Relaxed structures from a DFT study of rutile TiO2; (001) film strained 50% of the way to the lattice of IrO2

They can include metastable forms, forms that only their symmetry keeps from distorting, and reference structures, such as a clean host or a free molecule. Many lattices were held, and may come from another functional. Learned potentials proposed many of the starting structures, and made any amorphous part.

A crystal, started in the rutile structure (TiO2), relaxed in PBEsol while clamped as a (001) film:
{"group": "P4_2/mnm", "cell": {"a": 4.533, "c": 2.965}, "sites": [["O", "4f", 0.1959, 0.8041, 0.5], ["Ti", "2a", 0, 0, 0]]}

A crystal, started in the rutile structure (TiO2), relaxed in r2SCAN+rVV10 while clamped as a (001) film:
{"group": "P4_2/mnm", "cell": {"a": 4.529, "c": 2.975}, "sites": [["O", "4f", 0.196, 0.804, 0.5], ["Ti", "2a", 0, 0, 0]]}

A crystal, started in the rutile structure (TiO2), relaxed in LDA while clamped as a (001) film:
{"group": "P4_2/mnm", "cell": {"a": 4.496, "c": 2.944}, "sites": [["O", "4f", 0.1963, 0.8037, 0.5], ["Ti", "2a", 0, 0, 0]]}
